Relaxed crystal structures

HfZr2N4 (Cmc21), relaxed in r2SCAN:
{"group": "Cmc2_1", "cell": {"a": 3.117, "b": 10.415, "c": 10.451}, "sites": [["Zr", "4a", 0, 0.1149, 0.25], ["Hf", "4a", 0, 0.3685, 0.074], ["Zr", "4a", 0, 0.368, 0.4282], ["N", "4a", 0, 0, 0.0028], ["N", "4a", 0, 0.474, 0.2502], ["N", "4a", 0, 0.2683, 0.6224], ["N", "4a", 0, 0.2719, 0.8806]]}

HfZr2N4 (Pnma), relaxed in r2SCAN:
{"group": "Pnma", "cell": {"a": 9.761, "b": 3.264, "c": 10.8}, "sites": [["Hf", "4c", 0.0687, 0.25, 0.1237], ["Zr", "4c", 0.1065, 0.25, 0.5942], ["Zr", "4c", 0.2307, 0.25, 0.8522], ["N", "4c", 0.0053, 0.25, 0.7756], ["N", "4c", 0.2618, 0.25, 0.2137], ["N", "4c", 0.3591, 0.25, 0.4819], ["N", "4c", 0.3967, 0.25, 0.972]]}

YMoN2 (P63/mmc), no spin, relaxed in r2SCAN:
{"group": "P6_3/mmc", "cell": {"a": 3.163, "c": 10.908}, "sites": [["Y", "2a", 0, 0, 0], ["Mo", "2d", "1/3", "2/3", 0.75], ["N", "4f", "1/3", "2/3", 0.1367]]}
